Relaxed crystal structures

HfTi3O5 (C2), relaxed in r2SCAN+U:
{"group": "C2", "cell": {"a": 6.162, "b": 3.558, "c": 19.18, "beta": 91.64}, "sites": [["Hf", "2a", 0, 0, 0], ["Hf", "2b", 0, 0.1144, 0.5], ["Ti", "4c", 0.0023, 0.0465, 0.2495], ["Ti", "4c", 0.1634, 0.5881, 0.3571], ["Ti", "4c", 0.1723, 0.5133, 0.1429], ["O", "4c", 0.0102, 0.0009, 0.1251], ["O", "4c", 0.0115, 0.1172, 0.6253], ["O", "4c", 0.1631, 0.618, 0.4641], ["O", "4c", 0.1692, 0.5458, 0.2503], ["O", "4c", 0.1703, 0.495, 0.0359]]}

HfTi3O5 (Cm), relaxed in r2SCAN+U:
{"group": "Im", "cell": {"a": 6.853, "b": 4.232, "c": 7.072, "beta": 90.05}, "sites": [["Hf", "2a", 0.195, 0, 0.39], ["Ti", "2a", 0.3797, 0, 0.7914], ["Ti", "2a", 0.5843, 0, 0.2185], ["Ti", "2a", 0.761, 0, 0.5997], ["O", "2a", 0.4722, 0, 0.5014], ["O", "2a", 0.6757, 0, 0.9072], ["O", "2a", 0.8852, 0, 0.3184], ["O", "2a", 0.0792, 0, 0.6687], ["O", "2a", 0.288, 0, 0.0997]]}

HfTi3O5 (Pm), relaxed in r2SCAN+U:
{"group": "Pm", "cell": {"a": 3.011, "b": 12.813, "c": 5.31, "beta": 105.55}, "sites": [["Hf", "1a", 0, 0, 0], ["Hf", "1b", 0.0178, 0.5, 0.0067], ["Ti", "2c", 0.2294, 0.3581, 0.4748], ["Ti", "2c", 0.483, 0.2505, 0.0047], ["Ti", "2c", 0.7691, 0.1381, 0.5328], ["O", "1a", 0.6399, 0, 0.2938], ["O", "1b", 0.3683, 0.5, 0.7116], ["O", "2c", 0.1376, 0.2019, 0.2866], ["O", "2c", 0.422, 0.1009, 0.833], ["O", "2c", 0.6023, 0.4001, 0.1775], ["O", "2c", 0.8244, 0.2933, 0.7156]]}

HfTi3O5 (Imm2), relaxed in r2SCAN+U:
{"group": "Imm2", "cell": {"a": 4.051, "b": 4.073, "c": 27.121}, "sites": [["Hf", "2a", 0, 0, 0.998], ["Hf", "2b", 0, 0.5, 0.9049], ["Ti", "2b", 0, 0.5, 0.0945], ["Ti", "2b", 0, 0.5, 0.5906], ["Ti", "2a", 0, 0, 0.1676], ["Ti", "2b", 0, 0.5, 0.2419], ["Ti", "2b", 0, 0.5, 0.7452], ["Ti", "2a", 0, 0, 0.3218], ["O", "2b", 0, 0.5, 0.9869], ["O", "2b", 0, 0.5, 0.5162], ["O", "2a", 0, 0, 0.5883], ["O", "2b", 0, 0.5, 0.1676], ["O", "2b", 0, 0.5, 0.6672], ["O", "2a", 0, 0, 0.7427], ["O", "2b", 0, 0.5, 0.3118], ["O", "2b", 0, 0.5, 0.8277], ["O", "2a", 0, 0, 0.3955], ["O", "2a", 0, 0, 0.9229]]}

HfO2 (P-31m), relaxed in r2SCAN+U:
{"group": "P-31m", "cell": {"a": 5.322, "c": 4.527}, "sites": [["Hf", "1a", 0, 0, 0], ["Hf", "2d", "1/3", "2/3", 0.5], ["O", "6k", 0.3316, 0, 0.2595]]}

HfTi3O5 (P-1), relaxed in r2SCAN+U:
{"group": "P-1", "cell": {"a": 5.459, "b": 5.345, "c": 8.12, "alpha": 96.31, "beta": 70.57, "gamma": 111.02}, "sites": [["Hf", "2i", 0.205, 0.0096, 0.1025], ["Ti", "2i", 0.1, 0.4951, 0.2849], ["Ti", "2i", 0.5891, 0.0048, 0.3101], ["Ti", "1h", 0.5, 0.5, 0.5], ["Ti", "1b", 0, 0, 0.5], ["O", "2i", 0.9418, 0.2143, 0.1021], ["O", "2i", 0.4427, 0.777, 0.1011], ["O", "2i", 0.354, 0.2478, 0.2967], ["O", "2i", 0.8596, 0.7716, 0.2986], ["O", "2i", 0.2343, 0.7374, 0.4947]]}

HfTi3O5 (Cc), relaxed in r2SCAN+U:
{"group": "Cc", "cell": {"a": 5.329, "b": 15.189, "c": 5.382, "beta": 110.17}, "sites": [["Hf", "4a", 0, 0.1591, 0], ["Ti", "4a", 0.0007, 0.0546, 0.5098], ["Ti", "4a", 0.0098, 0.4536, 0.5048], ["Ti", "4a", 0.0124, 0.2489, 0.5131], ["O", "4a", 0.2291, 0.05, 0.2307], ["O", "4a", 0.2537, 0.2485, 0.2544], ["O", "4a", 0.2601, 0.1512, 0.7774], ["O", "4a", 0.2653, 0.4484, 0.2668], ["O", "4a", 0.2681, 0.3483, 0.7524]]}

HfTi3O5 (P21), relaxed in r2SCAN+U:
{"group": "P2_1", "cell": {"a": 5.831, "b": 4.931, "c": 28.5, "beta": 93.39}, "sites": [["Hf", "2a", 0.9355, 0.0159, 0.0445], ["Hf", "2a", 0.4501, 0.5007, 0.0455], ["Hf", "2a", 0.6407, -0.0016, 0.142], ["Hf", "2a", 0.1356, 0.5208, 0.1332], ["O", "2a", 0.1532, 0.7442, 0.0148], ["O", "2a", 0.6487, 0.7818, 0.0147], ["O", "2a", 0.1568, 0.2987, 0.0731], ["O", "2a", 0.6547, 0.2171, 0.0776], ["O", "2a", 0.4149, 0.725, 0.1073], ["O", "2a", 0.9041, 0.7967, 0.1069], ["O", "2a", 0.3867, 0.2468, 0.1628], ["O", "2a", 0.9025, 0.2686, 0.1615], ["O", "2a", 0.163, 0.6759, 0.2036], ["O", "2a", 0.6647, 0.7154, 0.2054], ["Ti", "2a", 0.438, 0.4237, 0.2238], ["Ti", "2a", 0.9028, 0.4182, 0.2246], ["Ti", "2a", 0.174, 0.8899, 0.2657], ["Ti", "2a", 0.688, 0.9173, 0.268], ["O", "2a", 0.1838, 0.293, 0.2683], ["O", "2a", 0.684, 0.3184, 0.2741], ["Ti", "2a", 0.4477, 0.4213, 0.3235], ["Ti", "2a", 0.9501, 0.4231, 0.3237], ["O", "2a", 0.2001, 0.7282, 0.3289], ["O", "2a", 0.7014, 0.7321, 0.3303], ["O", "2a", 0.2099, 0.2246, 0.3639], ["O", "2a", 0.7116, 0.2261, 0.3646], ["Ti", "2a", 0.4636, 0.9198, 0.3727], ["Ti", "2a", 0.9631, 0.9203, 0.3729], ["Ti", "2a", 0.2282, 0.4178, 0.4241], ["Ti", "2a", 0.7279, 0.4185, 0.4244], ["O", "2a", 0.2288, 0.8137, 0.4236], ["O", "2a", 0.7271, 0.8141, 0.4239], ["Ti", "2a", 0.4925, 0.918, 0.4745], ["Ti", "2a", 0.9927, 0.9181, 0.4744], ["O", "2a", 0.2453, 0.2216, 0.484], ["O", "2a", 0.7454, 0.2216, 0.4842]]}

HfTi3O5 (P1), relaxed in r2SCAN+U:
{"group": "P1", "cell": {"a": 5.151, "b": 8.93, "c": 26.951, "alpha": 99.23, "beta": 95.37, "gamma": 90.07}, "sites": [["Hf", "1a", 0, 0, 0], ["Hf", "1a", 0.0572, 0.057, 0.1178], ["Hf", "1a", 0.0572, 0.3901, 0.1177], ["Hf", "1a", 0.1134, 0.4482, 0.2354], ["Hf", "1a", 0.1147, 0.1129, 0.2364], ["Hf", "1a", 0.498, 0.8335, 0.9996], ["Hf", "1a", 0.5008, 0.4991, 0], ["Hf", "1a", 0.5572, 0.5571, 0.1178], ["Hf", "1a", 0.5572, 0.89, 0.1176], ["Hf", "1a", 0.6133, 0.9482, 0.2354], ["Hf", "1a", 0.6147, 0.6129, 0.2364], ["Hf", "1a", 0.9985, 0.3333, 0.9996], ["Ti", "1a", 0.0285, 0.6953, 0.0596], ["Ti", "1a", 0.0856, 0.7515, 0.1752], ["Ti", "1a", 0.1397, 0.8031, 0.2829], ["Ti", "1a", 0.1946, 0.4938, 0.3466], ["Ti", "1a", 0.1976, 0.1833, 0.3556], ["Ti", "1a", 0.2324, 0.881, 0.4318], ["Ti", "1a", 0.233, 0.5677, 0.4506], ["Ti", "1a", 0.266, 0.2579, 0.5207], ["Ti", "1a", 0.2829, 0.9402, 0.5389], ["Ti", "1a", 0.3292, 0.6424, 0.6096], ["Ti", "1a", 0.3396, 0.3095, 0.6279], ["Ti", "1a", 0.3786, 0.6904, 0.717], ["Ti", "1a", 0.3803, 0.0133, 0.6975], ["Ti", "1a", 0.4092, 0.3909, 0.786], ["Ti", "1a", 0.4203, 0.0761, 0.805], ["Ti", "1a", 0.4459, 0.782, 0.8824], ["Ti", "1a", 0.4507, 0.4503, 0.8879], ["Ti", "1a", 0.4763, 0.1428, 0.9524], ["Ti", "1a", 0.5289, 0.1955, 0.0598], ["Ti", "1a", 0.5857, 0.2515, 0.1752], ["Ti", "1a", 0.6397, 0.3031, 0.2829], ["Ti", "1a", 0.6946, 0.9938, 0.3466], ["Ti", "1a", 0.6976, 0.6833, 0.3555], ["Ti", "1a", 0.7324, 0.381, 0.4318], ["Ti", "1a", 0.733, 0.0677, 0.4506], ["Ti", "1a", 0.766, 0.7579, 0.5207], ["Ti", "1a", 0.7829, 0.4402, 0.5389], ["Ti", "1a", 0.8292, 0.1425, 0.6095], ["Ti", "1a", 0.8396, 0.8093, 0.6279], ["Ti", "1a", 0.8787, 0.1905, 0.7168], ["Ti", "1a", 0.8801, 0.5135, 0.6978], ["Ti", "1a", 0.91, 0.8916, 0.786], ["Ti", "1a", 0.9191, 0.5773, 0.8051], ["Ti", "1a", 0.9467, 0.9502, 0.8877], ["Ti", "1a", 0.9534, 0.2811, 0.8819], ["Ti", "1a", 0.9742, 0.6436, 0.952], ["O", "1a", 0.0271, 0.3085, 0.2938], ["O", "1a", 0.0493, 0.4126, 0.4855], ["O", "1a", 0.0593, 0.3927, 0.751], ["O", "1a", 0.0625, 0.6964, 0.7507], ["O", "1a", 0.1061, 0.0409, 0.7521], ["O", "1a", 0.1073, 0.7541, 0.4856], ["O", "1a", 0.1086, 0.0702, 0.4848], ["O", "1a", 0.1673, 0.159, 0.6656], ["O", "1a", 0.2091, 0.8141, 0.6631], ["O", "1a", 0.2125, 0.505, 0.6601], ["O", "1a", 0.2288, 0.919, 0.8384], ["O", "1a", 0.2673, 0.271, 0.8403], ["O", "1a", 0.2756, 0.5777, 0.8382], ["O", "1a", 0.278, 0.9456, 0.9416], ["O", "1a", 0.2823, 0.3297, 0.9428], ["O", "1a", 0.3301, 0.3935, 0.0589], ["O", "1a", 0.33, 0.9966, 0.0592], ["O", "1a", 0.3546, 0.6394, 0.9425], ["O", "1a", 0.3593, 0.6887, 0.391], ["O", "1a", 0.376, 0.3843, 0.4014], ["O", "1a", 0.3869, 0.0537, 0.1762], ["O", "1a", 0.3874, 0.4503, 0.1761], ["O", "1a", 0.4137, 0.0234, 0.3925], ["O", "1a", 0.4256, 0.695, 0.0588], ["O", "1a", 0.4515, 0.5038, 0.2942], ["O", "1a", 0.4519, 0.1155, 0.2941], ["O", "1a", 0.4562, 0.1366, 0.5757], ["O", "1a", 0.4607, 0.4365, 0.5715], ["O", "1a", 0.4827, 0.7516, 0.1764], ["O", "1a", 0.4966, 0.7852, 0.575], ["O", "1a", 0.5271, 0.8085, 0.2938], ["O", "1a", 0.5493, 0.9126, 0.4855], ["O", "1a", 0.5598, 0.8931, 0.7507], ["O", "1a", 0.5624, 0.1961, 0.7504], ["O", "1a", 0.6047, 0.54, 0.7522], ["O", "1a", 0.6073, 0.2541, 0.4856], ["O", "1a", 0.6086, 0.5702, 0.4848], ["O", "1a", 0.6673, 0.6589, 0.6657], ["O", "1a", 0.7094, 0.3144, 0.663], ["O", "1a", 0.7127, 0.005, 0.6599], ["O", "1a", 0.7295, 0.4174, 0.8389], ["O", "1a", 0.7639, 0.7711, 0.8394], ["O", "1a", 0.7767, 0.0808, 0.838], ["O", "1a", 0.7772, 0.833, 0.9424], ["O", "1a", 0.7779, 0.4416, 0.9407], ["O", "1a", 0.8291, 0.894, 0.0589], ["O", "1a", 0.8296, 0.4962, 0.0593], ["O", "1a", 0.8544, 0.1406, 0.9418], ["O", "1a", 0.8593, 0.1887, 0.391], ["O", "1a", 0.876, 0.8843, 0.4014], ["O", "1a", 0.8869, 0.5536, 0.1762], ["O", "1a", 0.8873, 0.9504, 0.1761], ["O", "1a", 0.9137, 0.5234, 0.3925], ["O", "1a", 0.9259, 0.1953, 0.0592], ["O", "1a", 0.9514, 0.0038, 0.2942], ["O", "1a", 0.9519, 0.6155, 0.2941], ["O", "1a", 0.9562, 0.6365, 0.5757], ["O", "1a", 0.9608, 0.9364, 0.5714], ["O", "1a", 0.9826, 0.2516, 0.1764], ["O", "1a", 0.9967, 0.2853, 0.575]]}

HfTi3O5 (Cm), relaxed in r2SCAN+U:
{"group": "Cm", "cell": {"a": 9.57, "b": 4.184, "c": 11.298, "beta": 107.8}, "sites": [["Hf", "2a", 0.909, 0, 0.364], ["Hf", "2a", 0.0978, 0, 0.6627], ["Ti", "2a", 0.0059, 0, 0.0149], ["Ti", "2a", 0.7142, 0, 0.1004], ["Ti", "2a", 0.4771, 0, 0.1895], ["Ti", "2a", 0.3412, 0, 0.5389], ["Ti", "2a", 0.536, 0, 0.8439], ["Ti", "2a", 0.2977, 0, 0.9243], ["O", "2a", 0.2381, 0, 0.0908], ["O", "2a", 0.9549, 0, 0.1901], ["O", "2a", 0.6956, 0, 0.2747], ["O", "2a", 0.4152, 0, 0.3795], ["O", "2a", 0.1358, 0, 0.492], ["O", "2a", 0.8786, 0, 0.5419], ["O", "2a", 0.5568, 0, 0.6568], ["O", "2a", 0.3157, 0, 0.7387], ["O", "2a", 0.0567, 0, 0.8388], ["O", "2a", 0.7742, 0, 0.9323]]}

HfTi3O5 (C2/m), relaxed in r2SCAN+U:
{"group": "C2/m", "cell": {"a": 9.824, "b": 4.151, "c": 15.586, "beta": 96.95}, "sites": [["Hf", "4i", 0.2698, 0, 0.2498], ["Hf", "2d", 0, 0.5, 0.5], ["Ti", "2a", 0, 0, 0], ["Ti", "4i", 0.3329, 0, 0.0622], ["Ti", "4i", 0.6153, 0, 0.1188], ["Ti", "4i", 0.5562, 0, 0.3113], ["Ti", "4i", 0.195, 0, 0.4366], ["O", "4i", 0.8044, 0, 0.0538], ["O", "4i", 0.145, 0, 0.1232], ["O", "4i", 0.4412, 0, 0.1826], ["O", "4i", 0.7355, 0, 0.2453], ["O", "4i", 0.093, 0, 0.3113], ["O", "4i", 0.3796, 0, 0.375], ["O", "4i", 0.6847, 0, 0.4378], ["O", "2c", 0, 0, 0.5]]}

HfTi3O5 (P-1), relaxed in r2SCAN+U:
{"group": "P-1", "cell": {"a": 5.222, "b": 5.351, "c": 8.018, "alpha": 83.53, "beta": 89.66, "gamma": 80.24}, "sites": [["Hf", "2i", 0.8937, 0.2865, 0.418], ["Ti", "2i", 0.3036, 0.0811, 0.1425], ["Ti", "2i", 0.1323, 0.1795, 0.795], ["Ti", "2i", 0.7743, 0.3405, 0.0235], ["O", "2i", 0.656, 0.1693, 0.2494], ["O", "2i", 0.2239, 0.3534, 0.5502], ["O", "2i", 0.936, 0.5623, 0.819], ["O", "2i", 0.5555, 0.7371, 0.0794], ["O", "2i", 0.1486, 0.9345, 0.3613]]}

HfTi3O5 (P-1), relaxed in r2SCAN+U:
{"group": "P-1", "cell": {"a": 5.363, "b": 7.916, "c": 21.112, "alpha": 93.54, "beta": 93.35, "gamma": 106.2}, "sites": [["Hf", "2i", 0.013, 0.121, 0.377], ["Hf", "2i", 0.1026, 0.7776, 0.4363], ["Hf", "2i", 0.397, 0.7224, 0.5642], ["Hf", "2i", 0.4868, 0.3785, 0.6234], ["Ti", "2i", 0.05, 0.3306, 0.0229], ["Ti", "2i", 0.0829, 0.2112, 0.7152], ["Ti", "2i", 0.1207, 0.6599, 0.1159], ["Ti", "2i", 0.1887, 0.8549, 0.7531], ["Ti", "2i", 0.2299, 0.5302, 0.8009], ["Ti", "2i", 0.2383, 0.3046, 0.1523], ["Ti", "2i", 0.2645, 0.1964, 0.8451], ["Ti", "2i", 0.2805, 0.9788, 0.1996], ["Ti", "2i", 0.308, 0.6434, 0.2467], ["Ti", "2i", 0.3684, 0.8403, 0.8853], ["Ti", "2i", 0.4178, 0.2885, 0.285], ["Ti", "2i", 0.4552, 0.1768, 0.9774], ["O", "2i", 0.0534, 0.9322, 0.8389], ["O", "2i", 0.0867, 0.6045, 0.8852], ["O", "2i", 0.0928, 0.8129, 0.533], ["O", "2i", 0.0955, 0.3827, 0.2422], ["O", "2i", 0.1381, 0.0508, 0.2883], ["O", "2i", 0.1669, 0.2554, 0.9357], ["O", "2i", 0.1886, 0.1429, 0.6171], ["O", "2i", 0.1965, 0.4586, 0.5717], ["O", "2i", 0.2097, 0.7105, 0.3429], ["O", "2i", 0.2382, 0.5858, 0.0262], ["O", "2i", 0.2578, 0.8963, 0.9759], ["O", "2i", 0.2891, 0.7901, 0.6573], ["O", "2i", 0.3043, 0.0414, 0.4285], ["O", "2i", 0.311, 0.3572, 0.3827], ["O", "2i", 0.3441, 0.2393, 0.0664], ["O", "2i", 0.3639, 0.4514, 0.712], ["O", "2i", 0.4043, 0.1201, 0.7568], ["O", "2i", 0.4059, 0.6869, 0.4668], ["O", "2i", 0.4198, 0.8969, 0.1144], ["O", "2i", 0.4514, 0.5709, 0.162]]}

HfTi3O5 (C2/m), relaxed in r2SCAN+U:
{"group": "C2/m", "cell": {"a": 9.812, "b": 4.14, "c": 42.985, "beta": 102.83}, "sites": [["Hf", "4i", 0.4395, 0, 0.0312], ["Hf", "4i", 0.7657, 0, 0.0625], ["Hf", "4i", 0.6489, 0, 0.1252], ["Hf", "4i", 0.9677, 0, 0.1565], ["Ti", "4i", 0.6359, 0, 0.2015], ["Ti", "4i", 0.9253, 0, 0.2215], ["Ti", "4i", 0.2709, 0, 0.2439], ["Ti", "4i", 0.6173, 0, 0.2673], ["Ti", "4i", 0.9152, 0, 0.2886], ["Ti", "4i", 0.5746, 0, 0.3331], ["Ti", "4i", 0.8704, 0, 0.3548], ["Ti", "4i", 0.2176, 0, 0.3781], ["Ti", "4i", 0.5617, 0, 0.3997], ["Ti", "4i", 0.8548, 0, 0.4213], ["Ti", "4i", 0.5198, 0, 0.4644], ["Ti", "4i", 0.8266, 0, 0.4876], ["O", "4i", 0.6271, 0, 0.0175], ["O", "4i", 0.919, 0, 0.0361], ["O", "4i", 0.2863, 0, 0.0575], ["O", "4i", 0.5783, 0, 0.0766], ["O", "4i", 0.8335, 0, 0.111], ["O", "4i", 0.1249, 0, 0.1297], ["O", "4i", 0.495, 0, 0.153], ["O", "4i", 0.7875, 0, 0.173], ["O", "4i", 0.115, 0, 0.2003], ["O", "4i", 0.4561, 0, 0.2237], ["O", "4i", 0.0881, 0, 0.2643], ["O", "4i", 0.4307, 0, 0.2874], ["O", "4i", 0.7448, 0, 0.3109], ["O", "4i", 0.0612, 0, 0.3348], ["O", "4i", 0.4041, 0, 0.3574], ["O", "4i", 0.0278, 0, 0.3975], ["O", "4i", 0.3754, 0, 0.4203], ["O", "4i", 0.687, 0, 0.444], ["O", "4i", 0.009, 0, 0.4675], ["O", "4i", 0.3556, 0, 0.4894]]}
